Relaxed structures from a DFT study of these cases:
- N on O's site with added H near the interface of amorphous SiO2 on amorphous InGaZnO4 (model 2)
- N on O's site near the interface of amorphous SiO2 on amorphous InGaZnO4 (model 2)

They can include metastable forms and reference structures, such as a clean host or a free molecule. Learned potentials proposed many of the starting structures, and made any amorphous part.

A periodic cell (Ga20In20NO149Si35Zn20, charge +2, net moment 1 μB), relaxed in r2SCAN:
245
Lattice="11 0 0 0 11 0 0 0 26.7144" pbc="T T T"
In 8.37 5.762 0.064
In 0.018 9.036 0.095
Zn 9.011 1.198 0.235
O 6.979 1.455 0.167
O 3.53 9.063 0.167
O 7.235 3.949 0.546
Zn 10.723 3.534 0.605
O 6.702 6.903 0.749
Zn 5.876 0.16 0.939
O 6.793 9.48 0.914
Ga 2.554 10.524 1.117
O 9.725 10.587 1.055
Zn 2.672 7.566 1.241
O 9.749 7.861 1.337
Zn 2.339 2.557 1.699
O 3.947 6.224 1.685
O 4.234 0.059 1.807
O 9.549 2.418 1.804
O 1.447 9.19 1.829
O 1.013 4.082 2.009
O 9.074 5.346 2.08
O 1.618 0.855 2.183
Zn 10.703 6.554 2.345
In 8.447 9.206 2.289
Zn 10.572 0.734 2.476
In 7.892 3.441 2.579
In 5.709 6.639 2.583
O 1.481 6.839 2.938
O 3.472 3.301 3.004
In 2.816 5.24 3.174
O 6.598 2.02 3.384
O 7.452 7.634 3.46
Ga 4.59 10.247 3.458
O 9.019 10.823 3.521
O 6.754 5.063 3.634
Ga 1.627 8.587 3.64
O 3.541 8.752 3.709
In 0.057 3.592 3.779
Ga 8.49 5.983 3.825
O 6.409 10.194 3.755
Zn 4.797 2.391 3.998
O 0.134 1.608 4.234
Zn 1.925 0.835 4.293
O 9.145 4.056 4.39
O 4.433 6.237 4.413
O 10.058 6.736 4.425
O 3.882 0.604 4.495
Ga 7.29 0.703 4.485
O 0.894 10.005 4.628
O 1.527 4.638 5.064
Zn 6.9 8.658 5.124
Zn 10.053 10.99 5.186
Ga 5.734 5.131 5.314
Ga 3.725 7.702 5.442
O 1.798 7.772 5.537
O 8.647 1.294 5.642
O 4.581 3.62 5.605
O 5.05 8.999 5.952
O 8.395 9.549 6.028
Ga 2.761 3.608 6.094
In 0.25 6.32 6.1
O 6.652 6.728 6.12
O 6.198 0.949 6.221
O 2.324 1.794 6.214
In 9.033 3.241 6.386
O 7.053 4.222 6.381
In 4.322 0.037 6.5
Ga 1.103 9.451 6.464
O 10.977 10.954 6.919
O 3.969 6.667 7.028
O 9.559 5.296 7.11
Zn 6.117 2.709 7.224
Zn 7.859 0.407 7.323
Ga 7.747 5.79 7.304
O 2.696 9.876 7.252
Ga 0.883 1.479 7.382
O 10.874 3.004 7.39
O 10.881 8.307 7.444
Zn 5.564 7.721 7.486
Ga 9.069 8.831 7.554
O 2.786 4.089 7.859
O 8.024 2.282 8.099
O 1.065 6.089 8.175
Ga 2.957 5.919 8.338
O 8.235 7.396 8.345
O 4.429 0.607 8.555
Zn 10.991 4.495 8.629
O 8.363 10.117 8.749
Zn 3.334 2.493 8.834
O 1.668 1.413 9.046
O 5.39 3.063 8.966
O 7.169 5.258 9.044
O 5.42 8.735 9.028
Ga 0.651 7.79 9.226
In 3.542 9.702 9.159
O 2.562 7.757 9.565
Ga 8.593 2.694 9.783
O 4.107 5.718 9.813
Ga 8.707 6.161 9.801
Ga 5.626 4.651 9.868
O 0.455 9.54 10.024
Zn 9.816 10.576 10.007
O 9.957 1.506 10.111
O 9.483 4.374 10.119
O 10.354 7 10.274
In 7.029 8.945 10.274
In 5.271 1.329 10.391
Ga 0.691 1.993 10.469
O 3.68 2.618 10.809
O 1.064 3.81 10.784
O 3.477 10.584 11.04
O 7.34 2.129 11.061
Ga 3.65 7.087 11.121
O 7.873 7.119 11.157
O 6.077 10.61 11.295
O 8.717 9.732 11.507
Ga 2.768 3.928 11.612
O 5.869 4.748 11.707
In 1.551 10.091 11.703
Zn 10.639 4.717 11.825
O 5.27 7.865 11.83
O 0.88 1.072 12.031
O 2.942 5.695 12.236
In 9.654 7.931 12.228
O 2.692 8.277 12.312
In 7.613 0.384 12.425
Zn 6.839 3.367 12.586
In 6.634 6.425 12.715
In 4.393 9.657 12.737
O 10.751 6.266 12.915
Zn 1.451 7.042 13.196
O 0.282 9.05 13.278
O 2.671 3.385 13.377
O 8.087 4.649 13.447
O 6.154 1.837 13.458
O 10.427 3.396 13.532
In 1.093 2.005 13.829
O 8.137 7.536 13.794
O 2.382 10.563 13.775
O 8.913 0.732 13.885
O 5.6 10.479 14.186
In 3.457 5.062 14.258
Si 9.198 3.971 14.396
O 5.282 6.204 14.391
Si 1.11 9.855 14.459
Si 5.597 1.003 14.742
O 0.134 0.059 14.985
O 2.158 6.48 15.101
Si 9.5 10.964 15.145
O 4.14 1.52 15.24
Si 8.149 8.086 15.307
O 8.974 9.454 15.304
O 8.442 3.032 15.474
O 4.027 8.221 15.594
O 1.644 2.516 15.687
N 9.846 5.009 15.732
Si 5.296 7.219 15.693
O 1.438 8.907 15.714
O 6.61 8.121 15.804
O 6.6 1.225 16.016
Si 3.159 2.42 16.142
Si 2.521 7.766 16.052
O 3.897 3.978 16.151
O 8.896 7.165 16.415
O 9.157 0.724 16.521
Si 8.004 1.843 16.51
O 5.1 6.214 16.945
Si 9.407 5.901 17.237
Si 4.659 4.74 17.429
O 2.533 7.55 17.637
O 3.137 1.968 17.674
O 5.941 3.898 17.86
O 8 2.431 18.007
O 8.262 5.059 17.955
O 10.565 6.268 18.257
O 0.728 0.817 18.432
Si 7.396 3.812 18.558
O 3.641 4.832 18.648
Si 2.005 1.796 18.811
Si 2.611 7.953 19.209
O 1.396 3.22 19.282
O 9.863 9.792 19.307
O 3.019 9.49 19.465
Si 10.851 0.076 19.596
Si 10.904 6.603 19.837
O 1.181 7.57 19.843
O 2.889 1.111 19.985
O 3.696 7.061 19.981
Si 3.825 5.469 20.14
O 7.383 3.846 20.157
O 9.924 1.161 20.387
O 9.729 7.466 20.542
Si 2.567 10.63 20.541
O 0.157 5.176 20.564
O 0.97 10.521 20.64
Si 1.292 4.012 20.693
O 5.296 5.252 20.69
Si 9.305 9.03 20.676
O 2.69 4.767 21.04
O 7.713 9.075 21.021
Si 6.505 4.467 21.386
Si 9.394 0.632 21.837
O 1.025 2.886 21.819
O 7.773 0.569 21.946
O 9.838 10.025 21.895
O 3.193 10.502 21.994
O 7.369 5.507 22.233
O 5.859 3.288 22.273
Si 7.239 10.042 22.268
O 5.649 9.899 22.35
O 10.042 1.572 22.974
Si 4.395 10.634 23.04
Si 0.478 2.292 23.209
O 4.863 1.133 23.398
O 9.625 4.996 23.408
O 8.846 7.424 23.403
Si 8.271 5.899 23.517
Si 5.294 2.659 23.629
O 7.832 9.747 23.759
O 1.385 1.228 24.052
O 3.94 3.391 24.203
O 0.496 3.506 24.263
O 0.931 6.041 24.295
Si 8.867 8.686 24.419
O 3.881 9.944 24.401
Si 10.78 4.917 24.508
O 6.449 2.837 24.767
O 3.212 7.369 24.826
O 7.534 5.64 24.903
O 10.287 9.234 24.901
Si 2.049 6.396 25.408
Si 3.999 8.679 25.385
O 5.582 8.338 25.459
Si 1.198 1.274 25.673
Si 3.451 3.544 25.732
O 8.166 8.166 25.821
O 2.735 4.977 25.939
O 10.223 4.931 26.057
O 10.775 1.838 26.212
O 2.371 2.374 26.279
O 1.52 10.818 26.296
Si 6.353 2.913 26.383
O 1.295 7.169 26.616
Si 6.733 8.247 26.554
O 4.748 3.188 26.69

A periodic cell (Ga20In20NO149Si35Zn20, charge +3), relaxed in r2SCAN:
245
Lattice="11 0 0 0 11 0 0 0 26.7144" pbc="T T T"
In 8.403 5.778 0.098
In 0.013 9.008 0.067
Zn 9.033 1.15 0.219
O 7.004 1.451 0.164
O 3.515 8.999 0.161
Zn 10.746 3.501 0.585
O 7.244 3.944 0.557
O 6.706 6.894 0.771
Zn 5.889 0.159 0.916
O 6.774 9.462 0.922
O 9.744 10.535 1.036
Ga 2.57 10.465 1.105
Zn 2.667 7.505 1.23
O 9.741 7.801 1.304
Zn 2.37 2.499 1.689
O 3.956 6.185 1.721
O 9.586 2.386 1.819
O 1.46 9.137 1.837
O 4.255 10.996 1.797
O 1.056 4.029 1.994
O 9.11 5.309 2.094
O 1.65 0.796 2.194
In 8.449 9.167 2.267
Zn 10.72 6.548 2.35
Zn 10.567 0.672 2.462
In 7.903 3.402 2.559
In 5.727 6.607 2.607
O 1.498 6.796 2.957
O 3.461 3.218 3.061
In 2.827 5.179 3.18
O 6.634 1.952 3.363
Ga 4.617 10.178 3.441
O 7.481 7.585 3.476
O 9.004 10.756 3.534
O 6.774 5.02 3.649
Ga 1.674 8.546 3.647
In 0.055 3.516 3.731
O 3.579 8.681 3.74
Ga 8.52 5.939 3.829
O 6.42 10.11 3.786
Zn 4.843 2.313 3.995
O 0.156 1.537 4.228
Zn 1.96 0.786 4.28
Ga 7.365 0.62 4.427
O 9.16 4.003 4.37
O 10.082 6.712 4.43
O 3.914 0.532 4.49
O 4.453 6.167 4.469
O 0.955 9.941 4.664
O 1.542 4.579 5.047
Zn 6.951 8.599 5.158
Zn 10.098 10.913 5.167
Ga 5.783 5.078 5.335
Ga 3.76 7.625 5.494
O 8.685 1.222 5.638
O 4.636 3.543 5.618
O 1.836 7.706 5.589
Ga 2.792 3.523 6.029
O 5.08 8.916 6
In 0.295 6.26 6.077
O 8.428 9.486 6.105
O 6.234 0.903 6.196
O 2.332 1.718 6.164
O 6.7 6.703 6.167
In 9.042 3.166 6.346
O 7.1 4.199 6.417
Ga 1.17 9.386 6.511
In 4.389 10.958 6.49
O 10.991 10.858 6.926
O 9.629 5.208 7.029
O 3.988 6.606 7.132
Zn 6.13 2.661 7.204
Zn 7.872 0.323 7.289
Ga 0.9 1.39 7.344
O 10.885 2.9 7.339
Ga 7.839 5.772 7.307
O 2.754 9.859 7.294
Zn 5.598 7.657 7.539
O 10.995 8.293 7.6
Ga 9.186 8.834 7.616
O 2.778 3.973 7.806
O 8.008 2.211 8.08
O 1.089 6.042 8.265
Ga 2.951 5.756 8.352
O 8.527 7.29 8.354
Zn 0.005 4.415 8.504
O 4.528 0.616 8.555
Zn 3.371 2.382 8.772
O 8.379 10.082 8.795
O 1.718 1.266 8.994
O 5.439 3.122 8.954
O 7.081 5.429 9.046
O 5.456 8.713 9.057
In 3.612 9.736 9.199
Ga 0.665 7.689 9.37
Ga 8.63 2.653 9.737
O 2.548 7.848 9.71
Ga 5.617 4.704 9.879
Ga 8.692 6.154 9.86
O 10.052 1.532 10
O 9.456 4.369 9.958
O 3.904 5.533 9.976
Zn 9.766 10.646 10.096
In 7.013 9.076 10.318
In 5.375 1.449 10.387
Ga 0.796 1.993 10.384
O 0.163 9.294 10.377
O 1.212 3.818 10.564
O 10.516 6.716 10.607
O 3.668 2.573 10.738
O 7.416 2.174 11.072
O 7.928 7.262 11.135
O 3.42 10.568 11.076
Ga 3.533 7.186 11.243
O 6.019 10.701 11.335
Ga 2.926 4.088 11.419
Zn 10.846 4.88 11.427
O 8.638 9.886 11.585
O 5.887 4.824 11.707
In 1.526 10.091 11.76
O 5.207 7.931 11.87
O 0.856 1.104 11.979
In 9.653 8.122 12.241
O 2.716 5.807 12.273
O 2.666 8.352 12.498
In 7.516 0.442 12.577
Zn 7.074 3.526 12.55
In 6.646 6.547 12.694
In 4.375 9.777 12.825
O 2.885 3.434 13.197
O 10.655 3.788 13.181
O 8.241 4.957 13.201
O 6.158 2.099 13.414
O 10.52 6.334 13.423
Zn 1.381 7.133 13.418
O 0.275 9.044 13.403
In 1.182 2.224 13.627
O 8.08 7.834 13.742
O 2.357 10.67 13.798
O 8.923 0.827 13.939
Si 9.733 4.95 13.861
In 3.497 5.096 14.22
O 5.74 10.732 14.158
O 5.348 6.201 14.403
Si 1.123 9.935 14.541
Si 5.671 1.277 14.726
O 0.122 0.082 15.079
O 2.222 6.512 15.146
Si 9.498 0.085 15.225
O 4.188 1.625 15.261
Si 8.201 8.174 15.321
O 1.646 2.643 15.51
O 8.895 9.608 15.499
O 8.72 3.436 15.557
N 9.437 4.606 15.647
O 4.127 8.24 15.578
Si 5.361 7.191 15.731
O 1.555 8.967 15.748
O 6.734 1.675 15.922
O 6.702 8.041 15.916
Si 3.112 2.484 16.101
O 9.105 7.098 16.141
Si 2.623 7.81 16.077
O 3.821 4.037 16.176
O 9.212 0.992 16.537
Si 8.129 2.16 16.561
O 5.083 6.197 16.968
Si 9.233 5.785 17.061
Si 4.558 4.763 17.484
O 2.979 1.947 17.59
O 2.663 7.567 17.647
O 7.906 5.299 17.82
O 5.778 3.853 17.974
O 8.069 2.704 18.056
O 10.382 6.017 18.15
O 0.639 0.76 18.418
Si 7.267 4.001 18.584
O 3.525 4.902 18.683
Si 1.905 1.755 18.777
Si 2.507 7.928 19.222
O 1.301 3.175 19.253
O 9.802 9.745 19.282
O 2.918 9.455 19.511
Si 10.777 0.031 19.6
O 0.997 7.522 19.598
Si 10.759 6.501 19.689
O 2.829 1.083 19.924
O 3.475 7.04 20.142
O 7.344 4.05 20.174
Si 3.687 5.453 20.217
O 9.836 1.106 20.385
O 9.601 7.382 20.414
O 0.078 5.139 20.511
Si 9.22 8.952 20.624
Si 2.499 10.631 20.554
Si 1.181 3.95 20.672
O 0.901 10.529 20.667
O 5.162 5.264 20.771
O 7.631 9.008 20.993
O 2.584 4.661 21.075
Si 6.422 4.53 21.432
Si 9.329 0.548 21.832
O 0.889 2.814 21.784
O 7.708 0.503 21.93
O 9.761 9.932 21.859
O 3.146 10.565 22.004
Si 7.171 9.978 22.244
O 5.862 3.268 22.266
O 7.25 5.564 22.319
O 5.581 9.844 22.333
O 9.991 1.451 22.993
Si 4.362 10.619 23.041
Si 0.408 2.218 23.197
O 4.89 1.096 23.425
O 9.561 4.965 23.415
O 8.852 7.403 23.421
Si 5.308 2.632 23.626
Si 8.231 5.9 23.553
O 7.772 9.698 23.739
O 1.364 1.192 24.042
O 0.424 3.446 24.237
O 3.949 3.359 24.2
O 0.908 5.98 24.286
Si 8.841 8.683 24.411
O 3.85 9.909 24.397
Si 10.741 4.869 24.492
O 6.461 2.838 24.765
O 3.191 7.325 24.811
O 10.262 9.248 24.882
O 7.527 5.656 24.96
Si 2.03 6.347 25.391
Si 3.982 8.634 25.367
O 5.565 8.3 25.461
Si 1.207 1.236 25.663
Si 3.46 3.512 25.726
O 8.155 8.18 25.828
O 2.728 4.938 25.936
O 10.216 4.891 26.055
O 10.793 1.8 26.225
O 2.386 2.332 26.273
O 1.529 10.781 26.296
Si 6.369 2.911 26.38
O 1.284 7.127 26.607
Si 6.717 8.229 26.556
O 4.758 3.167 26.693

A periodic cell (Ga20In20NO149Si35Zn20, charge +1), relaxed in r2SCAN:
245
Lattice="11 0 0 0 11 0 0 0 26.7144" pbc="T T T"
In 10.967 9.013 0.03
In 8.422 5.785 0.111
O 3.489 9.002 0.137
Zn 9 1.135 0.234
O 6.968 1.439 0.154
O 7.224 3.939 0.538
Zn 10.732 3.478 0.596
O 6.717 6.892 0.758
Zn 5.864 0.145 0.924
O 6.753 9.454 0.899
O 9.719 10.513 0.981
Ga 2.531 10.466 1.099
Zn 2.635 7.512 1.216
O 9.711 7.766 1.252
Zn 2.359 2.502 1.729
O 3.952 6.218 1.698
O 4.219 0.004 1.779
O 9.555 2.383 1.805
O 1.425 9.129 1.819
O 1.039 4.044 1.991
O 9.1 5.305 2.092
O 1.617 0.8 2.156
In 8.47 9.2 2.233
Zn 10.72 6.564 2.332
Zn 10.564 0.68 2.434
In 7.896 3.428 2.56
In 5.72 6.654 2.591
O 3.491 3.269 3.03
O 1.488 6.804 2.976
In 2.841 5.21 3.177
O 6.62 1.986 3.348
Ga 4.583 10.238 3.45
O 7.478 7.63 3.455
O 8.963 10.769 3.53
O 6.763 5.062 3.636
Ga 1.647 8.573 3.637
In 0.055 3.556 3.742
O 3.552 8.73 3.719
Ga 8.509 5.976 3.815
O 6.382 10.163 3.764
Zn 4.847 2.369 4.015
Zn 1.939 0.799 4.236
O 0.184 1.605 4.261
Ga 7.396 0.644 4.381
O 9.16 4.055 4.371
O 4.447 6.234 4.433
O 10.071 6.76 4.409
O 3.878 0.604 4.471
O 0.953 9.986 4.644
Zn 10.112 0.055 5.143
O 1.552 4.61 5.065
Zn 6.924 8.675 5.127
Ga 5.765 5.145 5.323
Ga 3.754 7.705 5.458
O 8.645 1.309 5.617
O 4.618 3.624 5.613
O 1.821 7.769 5.583
In 0.311 6.297 6.035
O 5.046 9.013 5.978
Ga 2.795 3.574 6.085
O 6.676 6.764 6.133
O 8.349 9.577 6.126
O 6.182 0.982 6.218
O 2.415 1.76 6.292
In 9.044 3.208 6.348
O 7.095 4.255 6.391
In 4.321 0.092 6.498
Ga 1.154 9.472 6.494
O 0.001 10.943 6.937
O 9.631 5.269 7.008
O 4 6.683 7.066
Zn 6.141 2.724 7.211
Zn 7.84 0.385 7.256
O 10.905 2.964 7.346
Ga 7.827 5.829 7.259
O 2.731 9.935 7.307
Ga 0.922 1.449 7.402
Zn 5.588 7.763 7.505
O 10.976 8.393 7.599
Ga 9.158 8.914 7.597
O 2.8 4.068 7.855
O 8.038 2.27 8.091
O 1.109 6.114 8.203
Ga 2.981 5.872 8.324
O 8.476 7.361 8.276
Zn 10.986 4.514 8.465
O 4.509 0.692 8.599
Zn 3.364 2.47 8.831
O 8.391 10.154 8.808
O 5.436 3.185 8.955
O 7.146 5.419 9.011
O 5.464 8.792 9.049
O 1.699 1.369 9.087
In 3.618 9.81 9.202
Ga 0.69 7.788 9.304
Ga 8.65 2.736 9.735
O 2.544 7.933 9.665
Ga 8.71 6.231 9.779
Ga 5.635 4.779 9.85
O 4.061 5.796 9.854
O 9.507 4.439 9.961
O 10.052 1.606 10.077
Zn 9.78 10.723 10.085
In 7.016 9.159 10.324
In 5.413 1.525 10.391
O 10.506 6.823 10.423
Ga 0.777 2.057 10.499
O 0.168 9.362 10.472
O 3.721 2.671 10.803
O 1.188 3.868 10.769
O 7.447 2.233 11.074
O 7.968 7.348 11.054
O 3.462 10.64 11.089
Ga 3.633 7.21 11.18
Zn 10.841 5.061 11.433
O 6.061 10.79 11.369
Ga 2.879 4.017 11.621
O 8.663 9.979 11.587
O 5.926 4.88 11.672
In 1.589 10.163 11.81
O 5.292 8.012 11.869
O 0.882 1.17 12.1
In 9.754 8.225 12.101
O 2.92 5.789 12.27
O 2.735 8.358 12.414
Zn 7.123 3.598 12.526
In 7.597 0.516 12.62
In 6.723 6.591 12.633
In 4.47 9.852 12.812
O 8.289 5.037 13.118
O 10.633 6.329 13.063
O 6.24 2.177 13.437
O 2.784 3.452 13.39
Zn 1.48 7.182 13.387
O 10.574 3.831 13.52
O 0.395 9.022 13.479
O 8.17 7.885 13.615
In 0.992 2.312 13.796
O 2.49 10.636 13.809
Si 9.729 5.157 13.899
O 9.045 0.839 14.001
O 5.893 10.797 14.174
In 3.616 5.11 14.253
O 5.5 6.113 14.399
Si 1.261 9.93 14.59
Si 5.837 1.34 14.773
O 0.217 0.04 15.134
O 2.378 6.591 15.093
Si 8.434 8.092 15.194
Si 9.583 0.045 15.281
O 4.349 1.632 15.333
N 9.47 5.735 15.536
O 8.967 9.567 15.477
O 1.697 2.423 15.645
O 4.412 8.165 15.635
O 9.702 7.164 15.705
Si 5.596 7.04 15.763
O 1.825 9.031 15.803
O 6.946 1.777 15.897
O 7.041 7.714 15.946
Si 3.195 2.412 16.142
Si 2.857 7.827 16.07
O 3.808 4.01 16.213
O 9.224 3.401 16.413
O 9.258 0.809 16.666
Si 8.292 2.081 16.776
Si 9.247 4.93 17.045
O 5.231 6.049 16.98
Si 4.556 4.694 17.535
O 2.886 7.511 17.629
O 3.112 1.888 17.652
O 7.838 4.977 17.866
O 5.632 3.679 18.136
O 10.27 5.608 18.12
O 7.838 2.344 18.301
O 0.712 0.671 18.391
Si 7.15 3.75 18.695
O 3.489 4.964 18.686
Si 1.971 1.672 18.77
O 1.34 3.086 19.236
O 0.906 7.377 19.244
Si 2.448 7.832 19.155
O 9.827 9.668 19.214
Si 10.708 6.326 19.533
O 2.84 9.361 19.475
Si 10.801 10.951 19.543
O 2.848 0.985 19.947
Si 3.644 5.427 20.247
O 9.858 1.031 20.316
O 7.269 3.944 20.275
O 3.26 6.983 20.256
O 9.604 7.278 20.287
O 0.153 5.087 20.497
Si 9.225 8.849 20.533
Si 2.482 10.531 20.545
Si 1.209 3.859 20.657
O 0.884 10.456 20.658
O 5.143 5.329 20.768
O 7.633 8.917 20.917
O 2.635 4.506 21.092
Si 6.348 4.527 21.469
O 7.715 0.43 21.817
Si 9.338 0.46 21.753
O 0.874 2.724 21.752
O 9.748 9.837 21.779
O 3.134 10.435 21.99
Si 7.181 9.911 22.16
O 5.719 3.291 22.286
O 5.587 9.803 22.265
O 7.19 5.542 22.361
O 9.983 1.353 22.934
Si 4.369 10.556 23.002
Si 0.381 2.15 23.17
O 4.864 1.051 23.366
O 9.529 4.936 23.403
O 8.831 7.371 23.388
Si 5.231 2.591 23.633
Si 8.207 5.878 23.565
O 7.774 9.668 23.661
O 1.341 1.154 24.04
O 3.866 3.283 24.217
O 0.373 3.398 24.182
O 0.894 5.929 24.272
Si 8.839 8.663 24.365
O 3.877 9.865 24.37
Si 10.715 4.825 24.473
O 6.396 2.809 24.758
O 3.161 7.3 24.802
O 10.267 9.204 24.816
O 7.531 5.652 24.984
Si 1.999 6.322 25.388
Si 3.965 8.603 25.363
O 5.542 8.246 25.456
Si 1.173 1.216 25.663
Si 3.416 3.482 25.748
O 8.134 8.204 25.784
O 2.703 4.918 25.939
O 10.206 4.85 26.036
O 10.759 1.789 26.203
O 2.343 2.312 26.282
O 1.502 10.757 26.273
Si 6.339 2.902 26.381
Si 6.711 8.221 26.538
O 1.253 7.108 26.593
O 4.727 3.158 26.698

A periodic cell (Ga20In20NO149Si35Zn20, charge +1), relaxed in r2SCAN:
245
Lattice="11 0 0 0 11 0 0 0 26.7144" pbc="T T T"
O 4.717 3.175 0.007
In 10.969 9.007 0.032
In 8.414 5.823 0.133
O 3.483 8.992 0.138
Zn 9.004 1.137 0.233
O 6.973 1.469 0.156
Zn 10.725 3.492 0.604
O 7.21 3.969 0.567
O 6.679 6.912 0.762
Zn 5.875 0.178 0.931
O 6.75 9.476 0.902
O 9.719 10.507 0.973
Ga 2.534 10.458 1.094
Zn 2.647 7.497 1.225
O 9.704 7.754 1.25
Zn 2.358 2.493 1.738
O 3.954 6.193 1.72
O 9.558 2.377 1.805
O 1.437 9.121 1.825
O 4.229 10.988 1.772
O 1.043 4.032 1.999
O 9.104 5.303 2.101
O 1.628 0.786 2.153
In 8.462 9.191 2.23
Zn 10.719 6.566 2.346
Zn 10.572 0.668 2.428
In 7.904 3.418 2.565
In 5.72 6.633 2.613
O 1.495 6.791 2.97
O 3.473 3.236 3.072
In 2.837 5.19 3.189
O 6.634 1.953 3.331
Ga 4.609 10.195 3.425
O 7.485 7.604 3.455
O 8.976 10.744 3.525
Ga 1.691 8.55 3.635
O 6.776 5.04 3.652
O 3.598 8.68 3.714
In 0.069 3.531 3.756
Ga 8.521 5.96 3.828
O 6.406 10.128 3.763
Zn 4.863 2.327 4.007
Zn 1.966 0.776 4.23
O 0.193 1.572 4.247
Ga 7.408 0.621 4.382
O 9.171 4.04 4.372
O 10.081 6.75 4.419
O 3.915 0.552 4.462
O 4.465 6.19 4.47
O 1 9.953 4.645
Zn 10.13 0.009 5.126
O 1.565 4.596 5.058
Zn 6.951 8.642 5.129
Ga 5.797 5.105 5.342
Ga 3.781 7.652 5.494
O 8.674 1.285 5.602
O 4.659 3.573 5.613
O 1.865 7.723 5.584
Ga 2.82 3.534 6.032
O 5.08 8.952 5.995
In 0.312 6.304 6.058
O 8.382 9.529 6.121
O 6.216 0.936 6.196
O 2.422 1.72 6.21
O 6.727 6.738 6.151
In 9.061 3.189 6.342
O 7.116 4.236 6.426
In 4.364 0.022 6.479
Ga 1.189 9.428 6.489
O 0.012 10.882 6.917
O 9.656 5.252 7.018
O 4.035 6.628 7.131
Zn 7.884 0.355 7.24
Zn 6.169 2.674 7.207
Ga 0.939 1.402 7.325
O 10.94 2.929 7.286
Ga 7.864 5.809 7.295
O 2.773 9.865 7.304
Zn 5.633 7.708 7.521
O 0.007 8.305 7.547
Ga 9.21 8.879 7.586
O 2.818 4.005 7.804
O 8.065 2.238 8.066
O 1.138 6.092 8.249
Ga 2.994 5.784 8.349
Zn 0.081 4.439 8.446
O 8.525 7.352 8.354
O 4.572 0.618 8.574
Zn 3.417 2.398 8.757
O 8.44 10.133 8.782
O 1.766 1.279 8.971
O 5.489 3.131 8.964
O 7.116 5.469 9.038
O 5.499 8.7 9.085
In 3.66 9.758 9.204
Ga 0.73 7.763 9.325
Ga 8.696 2.689 9.707
O 2.623 7.857 9.704
Ga 8.734 6.196 9.836
O 9.512 4.426 9.892
Ga 5.665 4.721 9.862
O 10.119 1.577 9.976
O 3.943 5.53 9.98
Zn 9.869 10.678 10.044
In 7.115 9.094 10.261
O 0.34 9.415 10.25
In 5.404 1.458 10.41
Ga 0.863 2.039 10.35
O 1.318 3.866 10.436
O 10.557 6.823 10.55
O 3.691 2.567 10.734
O 7.493 2.177 11.04
O 3.507 10.587 11.101
O 7.969 7.262 11.154
Zn 10.985 5.001 11.258
Ga 3.58 7.228 11.259
O 6.098 10.686 11.313
Ga 3.005 4.133 11.357
O 8.742 9.877 11.536
O 5.918 4.853 11.696
In 1.594 10.128 11.769
O 0.922 1.135 11.937
O 5.247 7.933 11.925
O 2.733 5.844 12.25
In 9.659 8.112 12.299
In 7.589 0.438 12.527
Zn 7.112 3.532 12.488
O 2.713 8.392 12.515
In 6.7 6.548 12.718
O 10.751 3.797 12.828
In 4.466 9.806 12.841
O 2.956 3.478 13.153
O 8.28 4.921 13.195
O 6.12 2.104 13.254
O 10.556 6.303 13.32
Zn 1.404 7.142 13.389
O 0.298 9.045 13.393
In 1.22 2.316 13.539
Si 9.829 4.845 13.693
O 8.11 7.86 13.803
O 2.339 10.702 13.818
O 8.952 0.683 13.938
In 3.539 5.122 14.194
O 5.833 10.805 14.183
O 5.393 6.196 14.424
Si 1.118 9.944 14.555
Si 5.782 1.389 14.676
O 2.247 6.512 15.12
O 0.101 0.015 15.181
O 10.016 4.167 15.183
Si 9.48 0.063 15.309
O 4.313 1.683 15.293
O 1.701 2.565 15.436
Si 8.229 8.105 15.412
O 4.151 8.23 15.583
O 6.904 2.013 15.71
O 1.579 8.954 15.738
O 8.922 9.553 15.675
Si 5.383 7.181 15.756
O 6.701 8.054 15.964
Si 3.148 2.479 16.07
O 8.96 6.836 16.135
Si 2.641 7.8 16.061
O 3.775 4.064 16.181
N 8.996 4.08 16.212
O 9.229 1.176 16.463
Si 8.259 2.464 16.536
O 5.077 6.18 16.983
Si 9.01 5.565 17.17
Si 4.49 4.772 17.505
O 2.954 1.951 17.562
O 2.679 7.556 17.634
O 7.911 2.68 18.095
O 5.625 3.806 18.074
O 7.707 5.344 18.11
O 10.223 5.925 18.189
O 0.609 0.762 18.406
Si 1.881 1.757 18.746
Si 7.116 3.94 18.694
O 3.436 4.972 18.683
O 1.282 3.17 19.248
Si 2.439 7.909 19.198
O 9.781 9.747 19.274
O 0.92 7.48 19.498
O 2.834 9.443 19.486
Si 10.743 0.042 19.589
Si 10.68 6.46 19.662
O 2.81 1.071 19.884
Si 3.627 5.473 20.229
O 3.376 7.056 20.188
O 7.208 3.884 20.286
O 9.796 1.114 20.369
O 9.574 7.383 20.43
O 0.053 5.132 20.53
Si 2.461 10.633 20.529
Si 9.191 8.951 20.613
Si 1.15 3.938 20.671
O 0.864 10.559 20.67
O 5.111 5.294 20.775
O 7.6 9.022 20.973
O 2.555 4.64 21.088
Si 6.309 4.492 21.486
Si 9.295 0.554 21.817
O 0.863 2.788 21.771
O 9.727 9.94 21.843
O 7.674 0.514 21.913
O 3.128 10.57 21.969
Si 7.146 9.987 22.232
O 5.675 3.259 22.299
O 5.556 9.853 22.32
O 7.164 5.497 22.379
O 9.96 1.448 22.981
Si 4.321 10.597 23.035
Si 0.38 2.21 23.193
O 9.522 4.971 23.422
O 8.75 7.393 23.384
O 4.833 1.061 23.486
Si 8.175 5.881 23.578
Si 5.21 2.61 23.678
O 7.757 9.713 23.719
O 1.335 1.19 24.042
O 3.852 3.326 24.242
O 0.39 3.447 24.214
O 0.881 5.968 24.285
O 3.782 9.842 24.348
Si 8.812 8.668 24.382
Si 10.705 4.864 24.495
O 6.387 2.859 24.778
O 3.179 7.274 24.817
O 10.257 9.173 24.819
O 7.516 5.654 25.005
Si 1.993 6.329 25.403
O 5.539 8.302 25.441
Si 3.949 8.604 25.358
Si 1.171 1.224 25.667
Si 3.402 3.497 25.776
O 8.12 8.2 25.805
O 2.669 4.921 25.973
O 10.197 4.878 26.057
O 10.758 1.8 26.205
O 2.344 2.309 26.296
O 1.497 10.76 26.268
Si 6.334 2.934 26.402
Si 6.689 8.242 26.545
O 1.254 7.125 26.604
